Relaxed surfaces of Tl4HfS4 (P-1)

Miller indices refer to the conventional cell with roughly a = 9.0 Å, b = 9.0 Å, c = 15.4 Å, alpha = 103.8°, beta = 104.8°, gamma = 90.1°. A slab's termination, or an adsorbate's site, needn't be the most stable one. Unless it was free, the lattice is the bulk crystal's, which may come from another functional.

A (100) slab (10 Hf, 40 S and 40 Tl atoms), relaxed in r2SCAN+rVV10:
90
Lattice="9.0271 0 0 -3.6765 14.9857 0 0 0 33.8019" pbc="T T F"
Tl 0.707 10.964 7.884
S -1.878 10.549 8.716
Tl 4.252 10.53 9.149
Tl 7.816 4.733 9.153
Tl -1.747 13.422 9.168
Tl 1.34 7.659 9.347
S 5.234 4.199 10.046
S 4.642 13.232 10.151
S -1.334 7.503 10.402
Tl 8.611 1.177 10.556
Tl 2.28 4.084 10.56
Tl 4.767 7.05 10.582
S 1.158 10.252 10.585
Tl 1.734 13.356 10.553
Hf -1.309 10.02 11.071
S 5.983 1.177 11.72
S 5.222 10.114 11.827
S -1.264 12.459 11.895
Tl 3.008 0.764 12.048
S -0.665 4.08 11.96
S 1.783 6.686 11.973
Hf 5.827 3.673 12.364
Hf 5.262 12.6 12.527
Hf -0.639 6.546 12.699
S 3.427 3.522 13.102
Tl 2.306 9.437 13.064
S -0.001 0.083 13.249
S 5.885 6.114 13.156
S 2.794 12.729 13.162
S -0.775 9 13.409
Hf 6.49 0.198 14.032
Tl 0.508 3.063 14.479
Tl 3.066 6.052 14.485
Tl -0.067 11.952 14.52
Tl 5.615 8.991 14.592
S 0.387 14.951 14.59
S 6.556 2.656 14.726
S 5.956 11.928 14.907
S 0.001 5.941 15.053
Tl 3.883 2.567 15.868
Tl -2.588 14.595 15.919
Tl 3.338 11.638 16.008
Tl 6.437 5.576 16.184
Tl 0.65 8.561 16.216
S 3.485 14.486 16.368
S -1.892 8.293 17.433
Tl 7.86 2.216 17.618
Tl 0.944 14.218 17.586
Tl -1.744 11.14 17.794
Tl 1.387 5.226 17.934
Tl 4.182 8.183 17.883
S 5.269 1.851 18.749
S 4.665 10.85 18.895
S 7.741 5.136 19.075
S 1.207 7.827 19.212
Tl 5.006 13.788 19.21
Tl 2.204 1.741 19.317
Tl 4.762 4.729 19.323
Tl 1.66 10.826 19.282
Hf -1.219 7.594 19.77
S 2.368 13.779 20.393
S 8.412 1.679 20.645
S 5.271 7.71 20.553
S -1.2 10.05 20.639
S 1.843 4.27 20.7
Tl -0.712 13.342 20.738
Hf 5.909 1.247 21.103
Hf 5.359 10.179 21.275
Hf -0.557 4.12 21.438
S 3.487 1.106 21.829
S 5.935 3.713 21.842
Tl 2.262 7.028 21.754
S 2.858 10.32 21.907
S 5.398 12.665 21.975
S -0.712 6.616 22.082
Hf 2.903 12.758 22.73
Tl 0.504 0.742 23.22
Tl 2.99 3.709 23.242
Tl 5.687 6.616 23.246
Tl -0.14 9.423 23.249
S 0.436 12.526 23.217
S 6.604 0.29 23.4
S 5.978 9.546 23.65
S 0.036 3.594 23.756
Tl 3.93 0.134 24.455
Tl 6.482 3.06 24.649
Tl 3.34 9.356 24.634
Tl -2.658 12.248 24.653
S 3.472 12.229 25.086
Tl 0.887 11.815 25.918

A (100) slab (10 Hf, 40 S and 40 Tl atoms), relaxed in r2SCAN+rVV10:
90
Lattice="9.0271 0 0 -3.6765 14.9857 0 0 0 31.3689" pbc="T T F"
S -1.794 10.526 7.515
Tl 4.383 10.533 7.833
Tl -1.088 4.833 7.935
Tl -1.639 13.271 7.852
Tl 4.679 1.562 7.98
Tl 1.324 7.906 8.016
S 5.296 4.211 8.795
S 4.665 13.239 8.923
S -1.313 7.506 9.197
Tl 8.743 1.113 9.31
Tl 1.719 13.129 9.279
Tl 2.217 4.181 9.403
Tl 4.772 7.164 9.379
S 1.197 10.277 9.469
Hf -1.274 10.052 9.82
S 6.048 1.197 10.459
S 5.234 10.109 10.615
S -0.623 4.086 10.735
S 1.808 6.707 10.737
S -1.255 12.481 10.684
Tl 2.976 0.691 10.905
Hf 5.876 3.681 11.172
Hf 5.273 12.577 11.267
Hf -0.598 6.568 11.484
S 3.467 3.509 11.852
S 5.912 6.108 11.923
Tl 2.296 9.456 11.862
S 0.03 0.088 12.017
S 2.815 12.741 11.954
S -0.771 8.987 12.222
Hf 6.531 0.169 12.811
Tl 3.067 6.068 13.243
Tl 0.53 3.061 13.27
Tl -0.078 11.929 13.296
Tl 5.608 9.008 13.356
S 0.413 14.965 13.352
S 6.584 2.658 13.473
S 5.961 11.936 13.687
S 0.023 5.929 13.845
Tl 3.903 2.582 14.64
Tl -2.58 14.58 14.714
Tl 3.344 11.643 14.783
Tl 6.444 5.571 14.944
Tl 0.642 8.568 14.974
S 3.496 14.521 15.127
S -1.902 8.257 16.242
Tl 7.853 2.222 16.425
Tl 0.952 14.21 16.395
Tl -1.75 11.135 16.585
Tl 1.368 5.211 16.729
Tl 4.174 8.199 16.655
S 5.248 1.864 17.524
S 4.659 10.842 17.682
S 7.714 5.135 17.896
S 1.18 7.814 18.017
Tl 5.013 13.77 18.012
Tl 2.204 1.725 18.126
Tl 4.74 4.732 18.098
Tl 1.672 10.85 18.073
Hf -1.261 7.624 18.557
S 2.364 13.791 19.147
S 8.385 1.685 19.445
S 5.241 7.704 19.352
S -1.222 10.037 19.415
S 1.804 4.284 19.517
Tl -0.703 13.322 19.507
Hf 5.868 1.224 19.885
Hf 5.348 10.201 20.102
Hf -0.606 4.112 20.196
Tl 2.294 7.102 20.464
S 3.462 1.086 20.632
S 5.893 3.706 20.634
S 2.848 10.298 20.685
S 5.386 12.669 20.754
S -0.778 6.596 20.91
Hf 2.867 12.726 21.549
S 0.396 12.502 21.899
Tl 0.499 0.628 21.99
Tl 3.054 3.612 21.966
Tl 5.555 6.68 22.059
Tl -0.125 9.65 22.09
S 6.583 0.286 22.171
S 5.956 9.54 22.446
S -0.026 3.582 22.574
Tl 6.358 2.96 23.434
Tl 0.592 6.231 23.389
Tl 0.27 14.873 23.353
Tl 3.233 9.507 23.517
Tl -2.79 12.245 23.536
S 3.387 12.252 23.854

A (010) slab (10 Hf, 40 S and 40 Tl atoms), relaxed in r2SCAN+rVV10:
90
Lattice="9.0314 0 0 3.9675 14.9113 0 0 0 34.0199" pbc="T T F"
Tl 11.771 12.845 7.707
Tl 9.234 9.779 7.881
S 2.79 10.145 8.714
S 5.378 13.173 8.654
Tl 5.695 10.333 9.14
Tl 8.274 13.329 9.127
Tl 6.962 1.13 9.373
S 0.603 1.33 10.339
S 8.774 10.715 10.51
S 11.252 13.336 10.588
Tl 3.5 1.765 10.692
Tl 8.747 7.633 10.727
Tl 6.296 4.587 10.883
Hf 11.238 10.783 11.041
Hf 4.789 13.747 10.967
S 2.329 8.313 11.701
S 4.686 11.27 11.692
S 7.19 13.944 11.652
S 8.966 4.672 11.921
S 6.572 1.98 12.069
Tl 2.844 5.16 12.104
Tl 5.314 8.127 12.22
Hf 9.076 2.188 12.658
Tl 7.587 11.242 13.053
Tl 10.108 14.191 13.168
S 2.493 2.426 13.296
S 4.053 14.653 13.389
S 8.276 8.084 13.54
S 5.837 5.406 13.604
S 10.666 11.088 13.566
Hf 8.273 5.59 14.249
Hf 10.782 8.597 14.18
Tl 6.705 14.72 14.504
Tl 5.435 2.715 14.596
Tl 4.307 11.675 14.635
S 1.754 6.078 14.658
S 4.174 8.69 14.797
S 8.462 3.136 14.981
Tl 4.55 6.094 16.081
Tl 7.132 8.979 16.132
Tl 2.053 3.227 16.174
Tl 7.745 0.195 16.324
Tl 9.345 12.062 16.267
S 10.065 9.233 16.519
S 7.636 6.176 16.614
S 1.316 0.522 17.406
S 11.885 12.377 17.501
Tl 10.237 6.503 17.696
Tl 6.898 3.472 17.846
Tl 3.573 9.548 17.753
Tl 4.401 0.605 17.939
Tl 5.787 12.631 17.888
S 9.521 3.562 19.039
S 8.745 12.92 19.222
S 7.198 0.62 19.362
Tl 3.516 3.984 19.424
Tl 8.611 9.935 19.385
Tl 6.214 6.889 19.516
Hf 0.678 1.109 19.771
Hf 11.168 13.013 19.84
S 3.115 1.293 20.416
S 11.284 10.522 20.453
S 4.643 13.526 20.48
S 8.866 6.956 20.631
S 6.458 4.272 20.724
Tl 2.811 7.419 20.852
Tl 5.332 10.368 20.967
Hf 8.907 4.511 21.361
Tl 7.605 13.483 21.8
Tl 6.107 1.538 21.915
S 2.38 4.718 21.951
S 9.017 2.026 22.098
S 8.233 10.34 22.327
S 10.589 13.297 22.319
S 5.729 7.666 22.367
Hf 10.713 10.827 22.979
Tl 2.656 2.112 23.137
Hf 8.13 7.863 23.053
Tl 5.451 4.933 23.328
Tl 4.171 13.977 23.293
S 10.698 8.274 23.431
S 4.144 10.895 23.51
S 8.348 5.368 23.681
Tl 1.989 5.569 24.647
Tl 4.644 8.281 24.893
Tl 7.224 11.277 24.88
S 10.128 11.465 25.306
S 7.541 8.437 25.366
Tl 3.685 11.831 26.139
Tl 10.179 8.765 26.313

A (011) slab (10 Hf, 40 S and 40 Tl atoms), relaxed in r2SCAN+rVV10:
90
Lattice="9.0314 0 0 3.9408 19.2464 0 0 0 30.2422" pbc="T T F"
Tl 8.828 15.89 7.679
S 11.317 17.023 8.269
Tl 5.232 17.114 8.755
Tl 6.276 13.215 9.095
Tl 7.869 5.902 9.263
Tl 6.942 9.467 9.339
Tl 11.843 14.319 9.798
S 1.452 6.621 9.978
S 8.931 13.797 9.982
S 8.265 17.549 9.963
S 9.614 10.085 10.102
Tl 3.469 10.644 10.197
Tl 4.365 6.95 10.317
Hf 10.785 17.985 10.428
Tl 5.403 3.22 10.461
S 4.115 18.698 10.797
S 5.776 15.203 11.133
S 6.558 11.445 11.346
S 7.96 3.967 11.392
S 7.297 7.602 11.648
Tl 1.849 4.329 11.666
Hf 8.176 15.643 11.652
Tl 3.152 0.321 11.755
S 6.108 0.733 11.786
Hf 9.863 8.151 11.797
Hf 9.068 11.898 11.786
S 10.779 16.121 11.935
S 11.5 12.405 12.223
S 3.229 8.642 12.3
S 4.844 5.182 12.682
Tl 8.651 1.521 12.846
Tl 4.548 16.972 13.076
Hf 7.267 5.534 13.216
Tl 5.375 13.237 13.248
S 8.42 13.786 13.426
Tl 6.12 9.529 13.543
S 9.115 10.052 13.54
S 7.619 17.282 13.48
S 9.757 6.273 13.568
Tl 4.645 2.628 14.227
Tl 10.178 18.131 14.301
Tl 2.742 10.606 14.475
Tl 11.062 14.363 14.524
Tl 3.642 6.835 14.74
S 7.308 3.631 14.919
S 6.68 6.942 15.324
Tl 1.314 3.738 15.502
Tl 6.867 15.456 15.718
Tl 6.156 19.213 15.767
Tl 7.751 11.688 15.942
Tl 9.343 7.945 16.015
S 4.873 0.52 16.703
Tl 7.868 1.044 16.7
S 4.231 4.3 16.674
S 10.31 12.537 16.762
S 9.509 16.033 16.816
Hf 6.721 5.039 17.027
Tl 3.523 16.582 16.994
Tl 4.349 12.847 17.166
Tl 5.337 9.052 17.396
S 9.144 5.39 17.56
S 1.728 1.931 17.943
S 6.429 17.414 18.019
S 7.15 13.698 18.307
Hf 4.125 2.422 18.445
S 7.88 9.84 18.457
Tl 10.836 10.252 18.487
Hf 8.861 17.921 18.456
S 6.691 2.971 18.595
Tl 3.108 6.244 18.576
Hf 9.753 14.176 18.591
S 6.028 6.606 18.85
S 11.371 18.375 18.896
S 3.122 14.616 19.109
S 4.782 11.121 19.446
Tl 8.586 7.353 19.781
Hf 7.144 11.834 19.814
Tl 9.624 3.623 19.925
Tl 5.428 19.176 20.045
S 4.374 0.487 20.14
S 3.505 3.951 20.265
S 9.664 12.27 20.279
S 8.998 16.022 20.26
Tl 6.086 15.5 20.444
Tl 7.047 1.106 20.903
Tl 6.119 4.67 20.98
Tl 11.653 16.605 21.147
Tl 3.666 12.705 21.488
S 6.612 12.796 21.973
Tl 9.101 13.929 22.563

A (110) slab (10 Hf, 40 S and 40 Tl atoms), relaxed in r2SCAN+rVV10:
90
Lattice="12.7882 0 0 0.2068 15.4288 0 0 0 30.6631" pbc="T T F"
Tl 11.028 3.338 7.576
Tl 9.449 0.076 8.674
Tl 12.01 12.546 8.742
Tl 1.442 9.239 8.835
S 0.43 2.725 9.156
Tl 12.785 5.711 9.792
S 9.682 2.695 9.913
S 1.502 11.761 10.271
S 12.058 15.088 10.295
Tl 2.94 2.695 10.352
S 3.736 8.509 10.399
S 8.484 14.484 11.025
Hf 11.775 2.142 11.086
S 10.785 11.688 11.176
Tl 1.969 14.521 11.221
S 0.171 8.59 11.333
Tl 4.093 11.24 11.331
S 2.338 5.428 11.477
Tl 6.259 8.168 11.549
Tl 7.901 1.727 12.103
S 11.727 4.479 12.164
Hf 10.597 14.073 12.188
Hf 12.933 11.003 12.299
Hf 2.39 7.879 12.403
Tl 5.048 4.926 12.494
S 1.169 1.931 12.577
S 10.544 1.027 13.121
Tl 11.108 7.409 13.343
Tl 9.059 10.563 13.324
S 0.224 13.358 13.282
Tl 6.773 13.653 13.333
Tl 4.117 1.221 13.523
Hf 1.099 4.325 13.506
S 2.352 10.215 13.462
S 4.544 7.485 13.723
S 1.017 6.752 14.305
S 9.439 13.26 14.269
S 11.704 10.168 14.387
S 3.407 3.865 14.546
Tl 3.247 13.255 14.507
Tl 10.005 3.898 14.589
Tl 5.531 10.303 14.662
Tl 7.738 7.028 14.834
Tl 0.054 0.714 15.015
S 6.684 0.629 15.078
Tl 6.532 3.532 15.648
S 12.69 3.616 15.585
Tl 11.842 12.646 15.829
Tl 1.261 9.371 16.001
Tl 9.368 0.347 16.074
S 3.179 0.38 16.117
Tl 3.545 6.419 16.156
S 7.877 9.506 16.276
S 10.141 6.414 16.394
S 5.775 12.922 16.358
S 2.248 12.189 16.94
Tl 2.469 3.024 17.14
S 4.44 9.458 17.201
Hf 5.693 15.349 17.158
Tl 12.807 6.021 17.33
Tl 10.522 9.111 17.339
Tl 8.472 12.265 17.321
S 6.568 6.316 17.381
S 8.829 3.218 17.542
S 5.416 2.314 18.086
Tl 1.745 14.748 18.169
Hf 4.402 11.795 18.26
Hf 6.648 8.671 18.364
Hf 8.983 5.601 18.476
S 7.853 15.195 18.499
Tl 11.472 2.518 18.56
Tl 0.533 11.506 19.114
S 4.454 14.246 19.186
Tl 2.699 8.434 19.332
S 6.621 11.084 19.33
Tl 4.823 5.153 19.442
S 8.796 7.986 19.487
Hf 7.599 2.103 19.577
S 11.097 5.19 19.638
Tl 3.645 1.55 20.311
S 3.056 11.164 20.264
S 7.522 4.585 20.369
S 5.29 7.912 20.392
S 9.692 1.55 20.75
Tl 6.795 13.963 20.871
S 6.156 1.52 21.507
Tl 5.35 10.435 21.828
Tl 7.57 7.127 21.922
Tl 9.925 4.169 21.99
Tl 8.346 0.907 23.088

A (001) slab (5 Hf, 20 S and 20 Tl atoms), relaxed in r2SCAN+rVV10:
45
Lattice="9.0271 0 0 0.0268 9.0314 0 0 0 27.1939" pbc="T T F"
Tl 2.879 0.301 7.293
S 6.101 1.573 7.512
S 1.67 2.79 7.516
Tl 1.438 5.693 7.796
Tl 6.57 7.609 7.779
Tl 4.882 4.069 7.867
S 0.117 8.754 7.915
Hf 8.404 2.103 8.182
S 7.764 4.619 8.21
Tl 5.589 1.029 10.587
S 8.337 2.129 10.589
Tl 2.354 2.655 10.564
Hf 7.824 4.751 10.739
S 1.245 5.247 10.71
S 7.189 7.146 10.741
Tl 0.764 8.319 10.696
Tl 4.232 6.671 10.751
S 5.303 4.005 10.999
S 7.838 4.543 13.319
Tl 3.384 0.398 13.574
S 6.009 1.52 13.611
Tl 9.031 1.888 13.636
Hf 5.351 3.978 13.597
Tl 1.67 6.069 13.558
S 4.693 6.437 13.583
Tl 7.317 7.558 13.62
S 2.863 3.414 13.875
S 5.398 3.951 16.195
Tl 6.469 1.286 16.443
S 3.512 0.81 16.453
S 0.429 2.71 16.484
Hf 2.877 3.206 16.455
Tl 0.936 8.669 16.498
Tl 8.347 5.302 16.63
S 2.365 5.828 16.605
Tl 5.112 6.928 16.607
S 2.937 3.338 18.984
Hf 2.297 5.854 19.012
Tl 5.819 3.888 19.326
S 1.584 8.234 19.279
Tl 4.131 0.348 19.415
Tl 0.236 2.264 19.398
S 9.031 5.167 19.677
S 4.6 6.384 19.682
Tl 7.822 7.656 19.901

A (100) slab (15 Hf, 60 S and 60 Tl atoms), relaxed in r2SCAN+rVV10 with the first 55 atoms held:
135
Lattice="9.0271 0 0 -3.6765 14.9857 0 0 0 42.5092" pbc="T T F"
Tl 3.327 11.635 15.984
Tl -2.566 14.555 15.953
Tl 6.427 5.582 16.165
Tl 0.642 8.581 16.207
S 3.511 14.486 16.378
S -1.917 8.292 17.424
Tl 7.87 2.21 17.637
Tl 0.952 14.198 17.595
Tl 4.159 8.224 17.849
Tl -1.734 11.143 17.818
Tl 1.375 5.225 17.948
S 5.271 1.838 18.743
S 4.653 10.886 18.881
S 7.711 5.136 19.078
S 1.156 7.833 19.202
Tl 2.2 1.768 19.299
Tl 4.747 4.722 19.336
Tl 1.657 10.84 19.262
Tl 5.027 13.796 19.263
Hf -1.277 7.62 19.758
S 2.363 13.771 20.408
S 5.217 7.731 20.495
S -1.242 10.045 20.639
S 8.383 1.69 20.668
S 1.794 4.288 20.738
Tl -0.685 13.304 20.8
Hf 5.87 1.247 21.103
Hf 5.297 10.19 21.255
Hf -0.627 4.148 21.406
Tl 2.252 7.076 21.709
S 3.45 1.107 21.772
S 5.887 3.705 21.841
S 2.809 10.335 21.87
S 5.377 12.65 22.015
S -0.796 6.61 22.101
Hf 2.844 12.761 22.751
Tl 0.496 0.673 23.173
Tl 3.043 3.627 23.21
Tl 5.567 6.585 23.247
Tl -0.09 9.541 23.247
S 0.411 12.548 23.307
S 6.559 0.259 23.431
S 5.941 9.494 23.628
S -0.028 3.557 23.766
Tl 3.868 0.17 24.561
Tl 3.301 9.237 24.691
Tl -2.592 12.157 24.66
Tl 6.401 3.185 24.872
Tl 0.615 6.183 24.915
S 3.484 12.089 25.085
S 7.083 5.894 26.131
Tl 0.925 11.8 26.302
Tl 4.167 14.798 26.344
Tl -1.761 8.746 26.525
Tl 4.132 5.826 26.556
Tl 0.716 10.968 7.88
S -1.871 10.548 8.71
Tl 4.258 10.532 9.142
Tl 7.823 4.726 9.155
Tl -1.744 13.424 9.167
Tl 1.344 7.655 9.342
S 5.243 4.193 10.05
S 4.647 13.233 10.152
S -1.328 7.498 10.401
Tl 8.627 1.173 10.57
Tl 2.289 4.077 10.562
Tl 4.772 7.044 10.578
S 1.163 10.25 10.579
Tl 1.739 13.359 10.554
Hf -1.305 10.017 11.066
S 5.998 1.173 11.73
S 5.227 10.113 11.819
S -1.256 12.455 11.891
S -0.654 4.078 11.966
S 1.791 6.684 11.971
Tl 3.022 0.757 12.064
Hf 5.838 3.667 12.369
Hf 5.271 12.6 12.528
Hf -0.63 6.543 12.701
S 3.437 3.519 13.106
Tl 2.311 9.436 13.055
S 5.892 6.111 13.154
S 2.803 12.732 13.161
S 0.018 0.077 13.264
S -0.77 8.999 13.405
Hf 6.51 0.199 14.045
Tl 0.515 3.058 14.492
Tl 3.067 6.05 14.483
Tl -0.065 11.95 14.514
Tl 5.614 8.989 14.574
S 0.406 14.946 14.604
S 6.566 2.659 14.734
S 5.96 11.913 14.902
S 0.006 5.948 15.058
Tl 3.89 2.562 15.874
Tl 1.353 2.833 26.635
S 1.56 14.433 27.451
S 4.634 8.468 27.607
S 7.705 2.736 27.776
S 1.161 5.434 27.906
Tl 4.98 11.392 27.936
Tl 4.728 2.337 28.017
Tl 1.632 8.431 27.995
Tl -1.5 14.331 28.026
Hf -1.266 5.196 28.464
S 2.337 11.382 29.105
S 5.225 5.318 29.245
S -1.236 7.649 29.348
S 1.807 1.876 29.403
S 4.702 14.269 29.355
Tl -0.744 10.944 29.454
Hf 2.197 13.838 29.808
Hf 5.323 7.781 29.981
Hf 8.432 1.728 30.14
Tl 2.221 4.638 30.446
S 5.898 1.317 30.544
S -0.224 13.696 30.538
S 2.823 7.926 30.619
S 5.367 10.268 30.69
S -0.754 4.222 30.779
Hf 2.871 10.364 31.443
Tl 2.954 1.318 31.947
Tl 5.643 4.222 31.939
S 0.404 10.13 31.93
Tl -3.205 13.337 31.932
Tl -0.172 7.022 31.956
S 2.895 12.882 32.109
S 5.947 7.148 32.357
S 0.001 1.202 32.459
Tl 0.223 12.726 33.167
Tl 3.311 6.957 33.342
Tl 6.447 0.67 33.354
Tl 6.336 9.849 33.367
S 3.438 9.833 33.799
Tl 0.851 9.412 34.629
